Relaxed structures from a DFT study of interstitial H in amorphous In-Ga-Zn oxide (In:Ga:Zn = 5:1:6)

They can include metastable forms and reference structures, such as a clean host or a free molecule. Learned potentials proposed many of the starting structures, and made any amorphous part.

A periodic cell (Ga6HIn30O90Zn36, charge -1), relaxed in HSE06:
163
Lattice="12.7649 0 0 0 12.7649 0 0 0 12.7649" pbc="T T T"
Zn 3.17 6.884 0.138
O 2.98 4.372 0.253
Zn 7.184 8.339 0.343
Ga 1.844 0.007 0.389
O 7.264 10.427 0.405
O 9.41 12.536 0.41
Zn 5.75 4.959 0.565
Zn 10.235 7.804 0.592
Zn 9.187 2.466 0.68
O 5.052 6.75 0.733
O 8.494 6.918 0.685
Zn 3.616 2.7 0.927
O 12.747 4.931 0.914
O 9.611 4.407 1.031
O 11.178 2.106 1.066
O 5.443 3.219 1.366
Ga 11.351 3.911 1.512
O 4.048 9.999 1.544
O 10.044 9.582 1.627
O 2.091 6.796 1.718
Zn 6.433 1.549 1.794
Zn 1.82 4.743 1.755
In 0.073 7.146 1.921
O 0.531 9.339 1.868
O 11.88 12.319 1.868
O 5.233 12.657 1.864
O 8.307 1.56 2.053
In 5.968 10.635 2.101
O 2.058 12.285 2.124
O 6.699 8.608 2.311
O 10.802 6.708 2.352
Ga 5.753 7.054 2.42
Zn 8.892 12.486 2.39
O 6.702 5.449 2.494
In 8.774 5.769 2.546
O 2.897 2.361 2.722
In 11.788 10.534 2.833
In 2.439 10.324 2.9
Zn 8.587 9.232 3
In 11.692 1.235 3.098
In 3.588 0.445 3.187
Zn 5.803 3.873 3.248
O 11.711 3.41 3.268
O 7.712 11.052 3.306
Zn 2.801 6.798 3.553
O 1.972 5.008 3.738
O 6.47 2.107 3.777
Zn 8.451 2.156 3.905
O 8.915 4.119 3.907
O 4.766 6.932 3.919
O 9.882 0.524 3.97
O 0.209 7.328 4.107
O 8.707 7.526 4.057
O 3.938 11.326 4.133
O 0.707 10.681 4.202
In 10.833 7.501 4.322
O 2.685 8.656 4.27
O 10.822 9.623 4.387
O 0.289 1.096 4.647
In 2.808 3.227 4.613
Ga 10.571 3.999 4.604
O 4.787 3.956 4.931
Zn 0.859 8.901 5.029
Zn 0.578 5.414 5.131
O 11.318 5.556 5.133
O 3.726 1.275 5.187
In 4.468 8.533 5.316
Zn 7.257 11.117 5.26
Zn 0.484 12.138 5.472
In 5.748 1.833 5.624
Zn 5.436 5.63 5.637
O 6.482 9.131 5.797
O 10.66 2.776 5.95
Zn 9.713 12.718 5.891
O 8.319 1.632 6.04
O 1.288 3.562 5.994
O 6.099 12.484 5.992
H 9.133 2.193 6.108
Zn 12.569 2.217 6.106
In 4.064 12.035 6.133
In 8.155 7.778 6.197
O 7.197 5.961 6.411
O 4.076 6.782 6.409
O 10.283 7.926 6.436
O 8.868 10.912 6.357
In 10.898 9.991 6.507
O 11.531 12.024 6.48
O 1.976 11.925 6.766
O 0.353 9.161 6.923
O 4.066 9.949 6.888
Zn 11.189 6.244 6.979
O 0.367 5.83 7.196
O 5.952 2.617 7.497
Zn 10.527 3.376 7.814
Zn 7.945 4.832 7.82
In 2.155 9.926 7.795
O 9.89 5.251 7.869
In 5.945 9.362 7.885
O 4.09 0.368 8.134
O 12.293 2.67 8.133
In 1.145 4.021 8.084
Zn 0.387 7.524 8.116
O 9.359 0.159 8.202
In 7.733 1.507 8.177
O 8.043 8.828 8.256
Ga 2.163 0.079 8.416
In 3.778 6.493 8.39
Zn 11.291 12.431 8.46
In 4.196 2.485 8.642
O 3.124 4.488 8.554
O 2.233 7.942 8.649
O 10.676 10.41 8.642
In 8.569 10.998 8.59
O 2.1 1.902 8.843
O 8.852 3.127 8.793
O 5.297 7.786 8.928
O 6.425 10.978 9.003
O 0.308 12.657 9.225
O 2.58 11.22 9.338
O 11.704 7.234 9.434
Zn 5.202 12.368 9.529
Zn 10.174 6.002 9.635
O 6.573 1.035 9.824
In 6.42 5.367 9.858
Zn 8.139 8.16 10.12
In 0.281 1.866 10.163
In 11.224 9.146 10.164
O 0.874 3.931 10.382
O 8.396 6.282 10.357
Zn 9.947 2.953 10.518
O 4.433 5.956 10.517
Zn 1.031 11.362 10.518
O 4.473 3.003 10.621
Zn 1.866 8.043 10.563
O 0.491 9.416 10.551
O 11.111 1.443 10.751
O 8.434 11.373 10.751
In 2.926 4.481 10.921
Zn 4.941 7.85 10.866
O 10.693 4.786 11.107
Zn 6.645 10.586 11.21
In 6.438 2.601 11.27
O 6.625 8.61 11.28
O 1.724 6.304 11.383
O 9.628 8.751 11.402
O 4.87 11.489 11.483
Zn 8.181 0.339 11.604
O 8.538 2.278 11.645
In 12.587 5.538 11.596
O 3.348 8.494 11.715
O 6.891 4.578 11.829
O 11.457 10.938 11.912
O 0.625 0.819 12.091
Zn 8.781 5.399 12.138
O 1.787 11.071 12.341
Zn 3.589 10.227 12.435
O 6.453 0.968 12.55
In 11.397 0.329 12.593
In 9.377 10.552 12.551
O 12.109 7.611 12.685
In 0.162 9.669 12.656
Ga 4.919 0.044 12.754
O 3.372 0.99 12.756

A periodic cell (Ga6In30O90Zn36), relaxed in r2SCAN:
162
Lattice="12.7649 0 0 0 12.7649 0 0 0 12.7649" pbc="T T T"
Ga 4.895 12.746 0.03
O 3.311 0.881 0.101
Zn 3.249 6.956 0.168
O 3.011 4.322 0.265
Zn 7.166 8.165 0.329
O 7.203 10.207 0.284
O 9.438 12.562 0.423
Zn 5.876 4.944 0.615
Ga 1.646 12.705 0.631
O 5.132 6.724 0.726
O 8.528 6.769 0.674
Zn 10.221 7.769 0.668
Zn 9.291 2.214 0.834
Zn 3.703 2.635 0.793
O 5.672 3.054 0.934
O 12.75 4.948 0.916
O 11.321 2.054 1.004
O 9.612 4.231 1.218
Ga 11.413 3.862 1.539
O 12.547 12.346 1.472
O 10.015 9.581 1.609
Zn 6.658 1.386 1.743
Zn 1.862 4.789 1.719
O 2.124 6.825 1.725
O 4.06 9.855 1.653
O 5.383 12.518 1.856
In 0.082 7.178 1.967
O 0.439 9.359 1.974
In 6.004 10.487 2.135
O 6.802 8.484 2.319
O 2.289 12.381 2.337
O 8.501 1.461 2.402
O 10.792 6.673 2.373
O 6.622 5.281 2.528
Ga 5.772 6.975 2.469
Zn 9.003 12.338 2.456
In 8.742 5.687 2.64
O 3.534 2.536 2.773
In 12.003 1.13 2.933
In 11.75 10.7 2.916
In 2.471 10.375 3.016
Zn 5.464 3.653 3.113
Zn 8.684 9.181 3.094
In 3.931 0.469 3.259
O 11.743 3.282 3.272
O 7.748 10.977 3.322
O 10.623 12.419 3.522
Zn 2.799 6.787 3.58
O 6.246 1.939 3.653
O 2.013 4.95 3.703
O 4.759 6.92 3.943
Zn 8.186 2.342 4.116
O 8.911 4.142 4.092
O 8.693 7.422 4.113
O 0.232 7.27 4.171
O 4.114 11.227 4.207
O 2.644 8.638 4.316
O 0.691 10.695 4.284
In 10.846 7.406 4.368
O 10.763 9.524 4.366
O 0.538 1.132 4.575
Ga 10.61 3.812 4.646
In 2.861 3.187 4.673
O 4.856 3.917 4.999
Zn 0.625 5.377 5.101
O 11.368 5.402 5.128
Zn 0.828 8.888 5.082
O 3.772 1.236 5.274
In 4.466 8.573 5.299
Zn 7.287 11.168 5.26
Zn 0.503 12.196 5.502
In 5.834 1.77 5.694
Zn 5.471 5.57 5.707
O 6.5 9.128 5.767
O 8.104 1.537 5.937
O 10.728 2.461 5.887
O 1.319 3.58 6.013
Zn 9.697 0.258 6.12
Zn 12.674 2.162 6.072
In 8.152 7.752 6.232
In 4.048 12.001 6.199
O 6.09 12.386 6.156
O 4.13 6.788 6.416
In 10.857 10.052 6.445
O 8.89 11.058 6.371
O 10.301 7.872 6.488
O 11.515 12.127 6.455
O 7.177 5.943 6.626
O 1.972 11.943 6.823
Zn 11.3 6.213 6.924
O 0.311 9.177 6.976
O 4.026 9.918 6.959
O 0.47 5.9 7.187
O 5.93 2.727 7.554
Zn 10.492 3.156 7.733
In 5.951 9.441 7.825
Zn 8.217 4.962 7.894
O 10.195 5.097 7.896
In 2.092 9.974 7.897
In 7.693 1.599 8.133
O 12.319 2.623 8.095
In 1.118 4.061 8.1
O 9.399 0.295 8.242
O 4.116 0.398 8.212
Zn 0.357 7.552 8.176
O 8.052 8.946 8.166
In 3.721 6.536 8.375
Zn 11.353 12.437 8.436
Ga 2.177 0.115 8.473
O 3.11 4.527 8.613
O 10.679 10.444 8.618
In 8.583 11.094 8.57
In 4.196 2.522 8.698
O 2.217 7.983 8.737
O 8.795 3.225 8.82
O 2.116 1.957 8.882
O 5.341 7.808 8.895
O 6.399 10.929 9.153
O 0.325 12.675 9.199
O 2.603 11.274 9.43
O 8.268 6.266 9.522
Zn 10.252 5.992 9.615
O 11.804 7.207 9.638
Zn 5.234 12.417 9.594
O 6.662 1.068 9.898
Zn 8.293 8.238 9.948
In 0.272 1.901 10.128
In 11.267 9.239 10.202
O 0.797 4.022 10.385
In 6.419 6.117 10.393
Zn 9.859 2.977 10.534
O 4.377 6.079 10.506
O 0.531 9.537 10.607
O 11.08 1.518 10.729
O 4.525 3.086 10.674
Zn 1.785 8.087 10.651
Zn 4.765 8.256 10.671
O 8.469 11.368 10.739
Zn 1.133 11.546 10.694
In 2.904 4.532 10.935
O 10.549 4.868 11.195
O 6.67 8.165 11.195
Zn 6.653 10.564 11.181
O 9.59 8.677 11.325
Zn 8.172 0.376 11.461
In 6.41 2.642 11.492
O 1.76 6.351 11.472
O 4.862 11.42 11.513
In 12.55 5.671 11.6
O 8.541 2.318 11.805
O 7.058 4.719 11.788
O 3.328 8.574 11.761
O 0.724 0.614 11.862
O 11.365 10.879 11.867
Zn 8.945 5.15 12.344
In 11.433 0.291 12.463
O 1.802 11.023 12.549
O 6.515 0.795 12.553
Zn 3.585 10.264 12.598
In 9.324 10.527 12.558
O 12.086 7.634 12.717
In 0.124 9.725 12.747
